Relaxed crystal structures

Cs2KAsO4 (Imm2), relaxed in r2SCAN:
{"group": "Imm2", "cell": {"a": 6.463, "b": 8.302, "c": 6.86}, "sites": [["Cs", "4d", 0, 0.2476, 0], ["K", "2a", 0, 0, 0.4468], ["As", "2b", 0, 0.5, 0.5568], ["O", "4c", 0.2872, 0, 0.2026], ["O", "4d", 0, 0.33, 0.419]]}

CsNaZrO3 (I4mm), relaxed in r2SCAN:
{"group": "I4mm", "cell": {"a": 4.139, "c": 11.76}, "sites": [["Cs", "2a", 0, 0, 0.735], ["Na", "2a", 0, 0, 0.4072], ["Zr", "2a", 0, 0, 0.0377], ["O", "2a", 0, 0, 0.1991], ["O", "4b", 0, 0.5, -0.006]]}

CsNaTiO3 (I4mm), relaxed in r2SCAN:
{"group": "I4mm", "cell": {"a": 3.967, "c": 11.544}, "sites": [["Cs", "2a", 0, 0, 0.735], ["Na", "2a", 0, 0, 0.4128], ["Ti", "2a", 0, 0, 0.041], ["O", "2a", 0, 0, 0.1906], ["O", "4b", 0, 0.5, 0.0035]]}

CsScO2 (R3m), relaxed in r2SCAN:
{"group": "R3m", "cell": {"a": 3.329, "c": 20.267}, "sites": [["Cs", "3a", 0, 0, 0.1667], ["Sc", "3a", 0, 0, -0.0024], ["O", "3a", 0, 0, 0.3819], ["O", "3a", 0, 0, 0.6114]]}

CsLuO2 (R3m), relaxed in r2SCAN:
{"group": "R3m", "cell": {"a": 3.455, "c": 20.587}, "sites": [["Cs", "3a", 0, 0, 0.1667], ["Lu", "3a", 0, 0, -0.0025], ["O", "3a", 0, 0, 0.3836], ["O", "3a", 0, 0, 0.6091]]}

CsLuO2 (P63mc), relaxed in r2SCAN:
{"group": "P6_3mc", "cell": {"a": 3.454, "c": 13.749}, "sites": [["Cs", "2b", "1/3", "2/3", 0.747], ["Lu", "2b", "1/3", "2/3", 0.001], ["O", "2a", 0, 0, 0.0836], ["O", "2b", "1/3", "2/3", 0.4221]]}

CsRbSc2O4 (Pm), relaxed in r2SCAN:
{"group": "Pm", "cell": {"a": 5.678, "b": 3.292, "c": 6.889, "beta": 106.01}, "sites": [["Cs", "1a", 0.169, 0, 0.508], ["Rb", "1b", 0.6718, 0.5, 0.5164], ["Sc", "1a", -0.0001, 0, 0.0016], ["Sc", "1b", 0.505, 0.5, 0.0076], ["O", "1a", 0.3942, 0, 0.1645], ["O", "1b", 0.8852, 0.5, 0.1617], ["O", "1a", 0.6177, 0, 0.8383], ["O", "1b", 0.1126, 0.5, 0.8436]]}

CsAcO2 (R3m), relaxed in PBEsol:
{"group": "R3m", "cell": {"a": 3.849, "c": 20.843}, "sites": [["Cs", "3a", 0, 0, 0.1667], ["Ac", "3a", 0, 0, -0.0033], ["O", "3a", 0, 0, 0.3866], ["O", "3a", 0, 0, 0.6028]]}

Cs2YAcO4 (P3m1), relaxed in PBEsol:
{"group": "P3m1", "cell": {"a": 3.676, "c": 13.717}, "sites": [["Y", "1a", 0, 0, 0], ["O", "1c", "2/3", "1/3", 0.0785], ["Cs", "1b", "1/3", "2/3", 0.2397], ["O", "1c", "2/3", "1/3", 0.406], ["Ac", "1b", "1/3", "2/3", 0.5001], ["O", "1a", 0, 0, 0.5961], ["Cs", "1c", "2/3", "1/3", 0.7579], ["O", "1b", "1/3", "2/3", 0.9235]]}

CsNaAc2O4 (P3m1), relaxed in PBEsol:
{"group": "P3m1", "cell": {"a": 3.818, "c": 12.51}, "sites": [["Ac", "1a", 0, 0, 0], ["O", "1c", "2/3", "1/3", 0.0999], ["Cs", "1b", "1/3", "2/3", 0.2743], ["O", "1c", "2/3", "1/3", 0.4595], ["Ac", "1b", "1/3", "2/3", 0.5566], ["O", "1a", 0, 0, 0.6559], ["Na", "1c", "2/3", "1/3", 0.7767], ["O", "1b", "1/3", "2/3", 0.9046]]}

CsNaAc2O4 (P3m1), relaxed in r2SCAN:
{"group": "P3m1", "cell": {"a": 3.848, "c": 12.607}, "sites": [["Ac", "1a", 0, 0, 0], ["O", "1c", "2/3", "1/3", 0.1], ["Cs", "1b", "1/3", "2/3", 0.2764], ["O", "1c", "2/3", "1/3", 0.4635], ["Ac", "1b", "1/3", "2/3", 0.561], ["O", "1a", 0, 0, 0.6604], ["Na", "1c", "2/3", "1/3", 0.7791], ["O", "1b", "1/3", "2/3", 0.9041]]}

CsNaAc2O4 (P63/mmc), relaxed in r2SCAN:
{"group": "P6_3/mmc", "cell": {"a": 3.857, "c": 24.995}, "sites": [["Na", "2a", 0, 0, 0], ["O", "4f", "1/3", "2/3", 0.0614], ["Ac", "4f", "1/3", "2/3", 0.6104], ["O", "4e", 0, 0, 0.1598], ["Cs", "2c", "1/3", "2/3", 0.25]]}

CsNaAc2O4 (R3m), relaxed in r2SCAN:
{"group": "R3m", "cell": {"a": 3.882, "c": 38.872}, "sites": [["Ac", "3a", 0, 0, 0], ["O", "3a", 0, 0, 0.3675], ["Cs", "3a", 0, 0, 0.7544], ["O", "3a", 0, 0, 0.484], ["Ac", "3a", 0, 0, 0.1795], ["O", "3a", 0, 0, 0.8801], ["Na", "3a", 0, 0, 0.5824], ["O", "3a", 0, 0, 0.6387]]}

CsNaAc2O4 (P-6m2), relaxed in r2SCAN:
{"group": "P-6m2", "cell": {"a": 3.843, "c": 12.855}, "sites": [["Na", "1e", "2/3", "1/3", 0], ["O", "2h", "1/3", "2/3", 0.1318], ["Ac", "2g", 0, 0, 0.228], ["O", "2i", "2/3", "1/3", 0.3247], ["Cs", "1d", "1/3", "2/3", 0.5]]}

CsNaAc2O4 (P3m1), relaxed in PBEsol:
{"group": "P3m1", "cell": {"a": 3.829, "c": 37.236}, "sites": [["Ac", "1a", 0, 0, 0], ["O", "1b", "1/3", "2/3", 0.0328], ["Cs", "1c", "2/3", "1/3", 0.0923], ["O", "1b", "1/3", "2/3", 0.1519], ["Ac", "1a", 0, 0, 0.1847], ["O", "1c", "2/3", "1/3", 0.2175], ["Cs", "1b", "1/3", "2/3", 0.2774], ["O", "1a", 0, 0, 0.3373], ["Ac", "1c", "2/3", "1/3", 0.3701], ["O", "1b", "1/3", "2/3", 0.4026], ["Na", "1a", 0, 0, 0.4443], ["O", "1c", "2/3", "1/3", 0.4861], ["Ac", "1b", "1/3", "2/3", 0.5186], ["O", "1a", 0, 0, 0.5514], ["Cs", "1c", "2/3", "1/3", 0.6109], ["O", "1a", 0, 0, 0.6704], ["Ac", "1b", "1/3", "2/3", 0.7032], ["O", "1c", "2/3", "1/3", 0.7357], ["Na", "1a", 0, 0, 0.7774], ["O", "1b", "1/3", "2/3", 0.8191], ["Ac", "1c", "2/3", "1/3", 0.8516], ["O", "1a", 0, 0, 0.8841], ["Na", "1b", "1/3", "2/3", 0.9258], ["O", "1c", "2/3", "1/3", 0.9675]]}

Cs4Na3Ac7O14 (R3m), relaxed in r2SCAN:
{"group": "R3m", "cell": {"a": 3.864, "c": 133.225}, "sites": [["Cs", "3a", 0, 0, 0.7756], ["Cs", "3a", 0, 0, 0.5359], ["Cs", "3a", 0, 0, 0.2549], ["Cs", "3a", 0, 0, 0.6406], ["Na", "3a", 0, 0, 0.3541], ["Na", "3a", 0, 0, 0.0621], ["Na", "3a", 0, 0, 0.1558], ["Ac", "3a", 0, 0, 0.0001], ["Ac", "3a", 0, 0, 0.7081], ["Ac", "3a", 0, 0, 0.4161], ["Ac", "3a", 0, 0, 0.4684], ["Ac", "3a", 0, 0, 0.8431], ["Ac", "3a", 0, 0, 0.8954], ["Ac", "3a", 0, 0, 0.9478], ["O", "3a", 0, 0, 0.676], ["O", "3a", 0, 0, 0.0323], ["O", "3a", 0, 0, 0.3839], ["O", "3a", 0, 0, 0.7403], ["O", "3a", 0, 0, 0.092], ["O", "3a", 0, 0, 0.1258], ["O", "3a", 0, 0, 0.8109], ["O", "3a", 0, 0, 0.5006], ["O", "3a", 0, 0, 0.1857], ["O", "3a", 0, 0, 0.2195], ["O", "3a", 0, 0, 0.5714], ["O", "3a", 0, 0, 0.6052], ["O", "3a", 0, 0, 0.2904], ["O", "3a", 0, 0, 0.3242]]}

Cs4Na3Ac7O14 (P3m1), relaxed in r2SCAN:
{"group": "P3m1", "cell": {"a": 3.881, "c": 45.97}, "sites": [["Ac", "1a", 0, 0, 0], ["O", "1b", "1/3", "2/3", 0.0284], ["Na", "1c", "2/3", "1/3", 0.0595], ["O", "1c", "2/3", "1/3", 0.1071], ["Ac", "1a", 0, 0, 0.1311], ["O", "1b", "1/3", "2/3", 0.1595], ["Na", "1c", "2/3", "1/3", 0.1907], ["O", "1c", "2/3", "1/3", 0.2383], ["Ac", "1a", 0, 0, 0.2623], ["O", "1b", "1/3", "2/3", 0.2907], ["Na", "1c", "2/3", "1/3", 0.3219], ["O", "1c", "2/3", "1/3", 0.3695], ["Ac", "1a", 0, 0, 0.3935], ["O", "1b", "1/3", "2/3", 0.4221], ["Cs", "1c", "2/3", "1/3", 0.4678], ["O", "1b", "1/3", "2/3", 0.5204], ["Ac", "1a", 0, 0, 0.5452], ["O", "1c", "2/3", "1/3", 0.5737], ["Cs", "1b", "1/3", "2/3", 0.6195], ["O", "1c", "2/3", "1/3", 0.672], ["Ac", "1a", 0, 0, 0.6968], ["O", "1b", "1/3", "2/3", 0.7254], ["Cs", "1c", "2/3", "1/3", 0.7711], ["O", "1b", "1/3", "2/3", 0.8237], ["Ac", "1a", 0, 0, 0.8484], ["O", "1c", "2/3", "1/3", 0.877], ["Cs", "1b", "1/3", "2/3", 0.9228], ["O", "1c", "2/3", "1/3", 0.9753]]}

Cs4Na3Ac7O14 (R-3m), relaxed in r2SCAN:
{"group": "R-3m", "cell": {"a": 3.864, "c": 133.233}, "sites": [["Cs", "6c", 0, 0, 0.6928], ["Cs", "6c", 0, 0, 0.1198], ["Na", "3b", 0, 0, 0.5], ["Na", "6c", 0, 0, 0.4063], ["Ac", "3a", 0, 0, 0], ["Ac", "6c", 0, 0, 0.0523], ["Ac", "6c", 0, 0, 0.7603], ["Ac", "6c", 0, 0, 0.8127], ["O", "6c", 0, 0, 0.3426], ["O", "6c", 0, 0, 0.3764], ["O", "6c", 0, 0, 0.7282], ["O", "6c", 0, 0, 0.0845], ["O", "6c", 0, 0, 0.4363], ["O", "6c", 0, 0, 0.4701], ["O", "6c", 0, 0, 0.1552]]}
